Relaxed structures from a DFT study of interstitial H in amorphous In-Ga-Zn oxide (In:Ga:Zn = 1:2:1)

They can include metastable forms and reference structures, such as a clean host or a free molecule. Learned potentials proposed many of the starting structures, and made any amorphous part.

A periodic cell (Ga36HIn18O99Zn18, charge -1), relaxed in HSE06:
172
Lattice="12.8322 0 0 0 12.8322 0 0 0 12.8322" pbc="T T T"
Zn 7.515 1.423 0.101
O 6.653 7.976 0.126
Ga 2.245 12.29 0.101
O 11.917 9.281 0.387
O 8.749 10.087 0.364
O 9.303 6.985 0.499
O 10.558 12.451 0.598
O 5.806 10.314 0.694
O 7.649 12.434 0.721
O 4.455 0.181 0.757
O 12.231 6.37 0.762
O 4.201 8.055 0.768
Ga 10.051 2.807 0.91
O 6.303 2.666 1.025
O 4.239 5.27 0.951
O 1.416 3.7 1.15
O 1.53 7.735 1.325
Ga 7.348 9.333 1.306
O 2.864 10.844 1.296
In 12.392 0.16 1.445
O 1.571 0.741 1.417
O 11.676 2.197 1.502
O 7.181 5.441 1.546
Ga 4.602 11.354 1.588
Ga 9.152 11.675 1.598
In 5.51 6.779 1.879
Zn 4.921 1.646 2.022
Zn 3.069 4.2 2.117
Ga 2.165 9.322 2.068
Ga 12.823 3.449 2.233
Ga 7.244 3.738 2.201
Ga 11.792 9.506 2.193
Zn 8.721 6.49 2.281
O 8.918 2.936 2.377
In 0.237 6.566 2.678
O 7.292 7.994 2.674
O 10.518 10.776 2.667
O 7.646 10.535 2.86
O 8.599 0.154 2.999
O 3.62 2.591 3.011
O 11.386 7.923 3.03
O 0.617 9.924 2.953
Zn 2.117 1.366 3.144
O 12.021 4.817 3.107
O 2.033 5.352 3.403
O 3.366 8.775 3.379
O 5.008 11.231 3.414
O 12.283 12.831 3.51
Ga 7.015 12.161 3.62
O 5.851 0.871 3.72
O 0.588 2.538 3.842
O 4.872 6.127 3.756
Ga 9.2 1.624 3.904
O 6.571 3.705 3.884
O 9.451 6.008 3.965
Zn 3.05 6.921 4.094
Ga 7.616 9.137 4.128
Ga 11.13 11.553 4.243
Ga 10.31 7.55 4.468
O 10.619 2.605 4.564
Zn 10.682 4.576 4.562
O 0.973 7.459 4.614
Ga 4.432 9.567 4.611
Ga 12.047 1.433 4.674
O 2.324 0.365 4.808
Ga 5.854 5.11 4.904
Zn 0.519 9.436 4.913
In 4.271 12.645 4.909
In 1.459 4.11 4.983
O 9.117 8.823 5.029
O 10.249 0.105 5.066
Ga 6.213 2.178 5.109
O 6.148 9.109 5.231
O 11.63 10.233 5.33
O 8.043 1.807 5.421
O 7.239 11.745 5.401
O 3.942 7.95 5.835
O 12.563 4.886 5.921
O 3.99 10.807 5.884
O 6.664 6.339 6.033
Ga 0.051 6.712 6.039
O 5.654 3.686 6.135
O 11.228 7.437 6.053
O 2.967 5.201 6.249
O 5.113 1.059 6.304
O 12.632 1.078 6.365
Ga 1.64 0.923 6.484
O 2.122 2.72 6.461
In 8.809 12.577 6.45
O 9.707 4.508 6.568
Zn 10.388 9.363 6.597
Ga 5.66 7.75 6.671
O 1.267 9.737 6.733
Zn 9.158 2.742 6.799
Zn 6.931 10.512 6.897
Zn 8.298 5.803 7.032
Ga 2.987 6.904 7.004
Ga 2.712 10.707 7.199
O 8.95 10.716 7.414
O 1.238 6.966 7.451
O 2.396 12.472 7.547
Ga 2.908 3.913 7.566
Zn 11.402 4.62 7.568
O 9.455 1.132 7.865
Ga 6.004 3.553 7.935
O 6.353 8.943 7.972
Ga 5.325 0.561 8.084
O 4.444 6.929 8.134
O 8.778 7.33 8.069
O 6.197 11.797 8.226
In 11.659 1.007 8.326
O 6.641 1.87 8.404
O 7.273 4.722 8.431
O 11.164 9.047 8.444
O 11.52 11.788 8.379
O 4.333 3.62 8.624
In 0.434 9.089 8.569
O 11.72 3.097 8.76
O 3.367 10.111 8.84
O 0.949 1.363 8.88
O 11.799 5.885 8.945
H 12.314 11.533 8.896
O 1.827 4.371 9.108
Ga 7.605 8.21 9.184
Zn 5.231 10.453 9.218
In 9.941 10.628 9.287
O 4.136 0.617 9.471
Ga 0.605 3.021 9.546
In 10.372 7.292 9.462
In 0.835 6.44 9.614
In 8.114 1.194 9.724
In 2.157 12.704 9.729
O 0.833 10.96 9.844
O 9.024 3.024 9.914
Ga 4.744 7.073 9.929
Ga 8.037 4.537 10.083
O 8.924 9.002 10.236
O 6.531 7.21 10.273
Zn 3.562 4.051 10.352
O 11.179 0.945 10.477
O 8.837 12.188 10.515
O 9.152 5.907 10.631
Ga 2.572 9.816 10.592
In 10.858 2.965 10.935
O 3.914 8.467 10.947
O 6.071 10.101 10.902
O 4.023 5.784 10.962
O 10.988 10.809 11.158
O 6.591 0.723 11.251
O 0.138 3.17 11.281
O 11.289 7.482 11.402
O 3.12 11.394 11.39
In 4.496 0.988 11.502
O 2.31 0.928 11.647
O 6.922 4.59 11.557
O 1.273 6.446 11.622
Ga 12.759 10.543 11.621
Ga 10.369 12.638 11.624
O 1.164 9.165 11.675
O 4.032 2.973 11.828
In 7.244 11.464 11.816
In 7.679 6.461 12.071
Ga 5.21 9.004 12.246
Zn 10.133 9.071 12.202
O 9.361 1.783 12.383
Zn 1.523 2.455 12.551
Zn 5.378 4.1 12.605
O 10.434 4.245 12.606
Ga 10.741 6.074 12.605
In 3.024 6.643 12.643
Ga 0.191 7.735 12.575
O 0.426 11.872 12.725

A periodic cell (Ga36In18O99Zn18), relaxed in r2SCAN:
171
Lattice="12.8322 0 0 0 12.8322 0 0 0 12.8322" pbc="T T T"
Ga 2.204 12.205 0.034
Zn 7.526 1.484 0.078
O 6.724 7.989 0.153
O 11.833 9.061 0.312
O 9.47 7.035 0.404
O 8.741 10.138 0.447
O 10.592 12.387 0.617
O 4.503 0.17 0.728
O 5.837 10.357 0.687
O 7.691 12.513 0.746
O 12.37 6.279 0.76
Ga 10.083 2.755 0.943
O 4.269 8.093 0.871
O 6.314 2.707 0.997
O 4.295 5.263 1.054
O 1.469 3.65 1.197
O 1.583 7.748 1.207
O 2.905 10.769 1.165
In 12.431 0.073 1.413
O 1.603 0.623 1.409
Ga 7.345 9.37 1.366
O 11.707 2.142 1.518
O 7.29 5.504 1.538
Ga 4.596 11.365 1.602
Ga 9.18 11.69 1.633
Zn 4.978 1.624 1.993
In 5.58 6.787 1.958
Ga 2.236 9.29 2.034
Ga 11.809 9.445 2.097
Ga 7.263 3.782 2.175
Zn 3.117 4.163 2.19
Zn 8.844 6.552 2.232
Ga 0.022 3.384 2.261
O 8.935 2.965 2.384
In 0.302 6.536 2.708
O 7.369 8.026 2.711
O 10.56 10.695 2.701
O 0.633 9.851 2.869
O 7.6 10.602 2.92
O 8.746 0.184 3.003
O 3.667 2.516 3.015
Zn 2.128 1.324 3.131
O 11.493 7.901 3.065
O 12.13 4.767 3.208
O 2.071 5.386 3.415
O 4.823 11.141 3.427
O 3.228 8.744 3.503
O 12.352 12.774 3.496
O 5.906 0.806 3.699
O 6.492 3.756 3.825
O 4.876 6.229 3.845
Ga 7.219 12.263 3.752
Ga 9.232 1.689 3.92
O 0.618 2.486 3.869
O 9.522 6.031 3.932
Ga 7.613 9.189 4.182
Zn 3.019 6.899 4.294
Ga 11.235 11.483 4.258
Ga 10.379 7.571 4.479
O 10.681 2.601 4.593
Zn 10.691 4.582 4.595
Ga 4.402 9.581 4.624
Ga 12.062 1.353 4.693
O 2.313 0.344 4.813
Zn 0.587 9.302 4.805
Ga 5.873 5.154 4.919
O 0.921 7.345 4.917
In 4.268 12.636 4.869
In 1.291 4.198 4.987
O 9.16 8.858 5.014
O 10.339 0.052 5.084
Ga 6.177 2.218 5.066
O 8 1.9 5.306
O 6.128 9.103 5.26
O 11.81 10.28 5.485
O 7.475 11.723 5.48
O 12.474 4.927 6.041
O 3.88 8.013 5.965
O 4.172 10.825 5.987
O 5.604 3.732 6.121
O 6.659 6.372 6.09
O 11.12 7.456 6.144
O 5.086 1.093 6.255
O 2.73 5.379 6.34
O 12.664 0.997 6.392
O 2.094 2.786 6.438
Ga 1.687 0.963 6.483
Ga 12.773 6.747 6.477
O 9.577 4.453 6.567
O 1.367 9.814 6.587
In 9.198 12.23 6.639
Ga 5.605 7.751 6.736
Zn 9.007 2.668 6.785
Zn 9.792 8.823 6.915
Zn 6.722 10.598 6.881
Zn 8.253 5.787 7.086
Ga 2.866 7.057 7.186
Ga 2.811 10.692 7.208
O 2.467 12.474 7.527
Ga 2.834 4.003 7.553
Zn 11.252 4.452 7.551
O 8.674 10.422 7.612
In 12.511 10.42 7.606
O 9.35 1.119 7.867
Ga 5.933 3.622 7.93
O 1.197 7.199 7.892
O 8.756 7.425 8.035
O 6.271 8.952 8.042
O 11 11.836 7.984
Ga 5.238 0.62 8.052
O 4.405 6.879 8.216
O 6.088 11.847 8.275
In 11.645 0.937 8.358
O 6.546 1.937 8.389
O 7.205 4.779 8.479
O 11.769 6.031 8.535
O 11.13 9.093 8.502
O 4.258 3.718 8.623
O 0.934 1.359 8.834
O 11.678 3.077 8.827
O 3.365 9.967 8.827
O 1.758 4.367 9.154
Ga 7.572 8.278 9.237
Zn 5.211 10.433 9.243
In 9.835 10.612 9.384
O 4.078 0.736 9.469
In 10.375 7.278 9.493
O 0.616 11.176 9.498
In 8.019 1.15 9.641
Ga 0.589 2.964 9.579
In 0.593 6.218 9.735
In 2.143 12.697 9.686
O 8.977 2.964 9.932
Ga 4.793 6.986 9.988
Ga 8.015 4.491 10.097
O 6.576 7.194 10.312
Zn 3.479 4.068 10.365
O 8.981 8.86 10.381
O 11.222 0.866 10.482
Ga 2.611 9.671 10.536
O 9.184 5.851 10.572
O 8.767 12.185 10.557
In 10.824 2.899 10.949
O 6.094 10.069 10.903
O 3.925 8.38 11.03
O 4.195 5.688 11.101
O 11.668 7.007 11.175
O 0.977 9.11 11.236
Ga 12.771 10.672 11.201
O 10.932 10.808 11.168
O 6.552 0.771 11.26
O 0.137 3.194 11.314
O 2.995 11.32 11.258
In 4.464 1.057 11.508
O 1.458 6.514 11.527
O 2.286 0.888 11.644
O 6.971 4.563 11.616
Ga 10.29 12.677 11.669
O 3.895 3.018 11.897
In 7.135 11.529 11.888
In 7.758 6.454 12.086
Ga 5.26 8.981 12.284
Zn 10.065 9.144 12.275
O 9.426 1.711 12.388
Ga 0.247 7.703 12.497
Zn 1.618 2.474 12.55
Zn 5.334 4.163 12.556
O 10.41 4.194 12.628
Ga 10.883 5.975 12.604
O 0.413 11.722 12.624
In 3.117 6.635 12.72
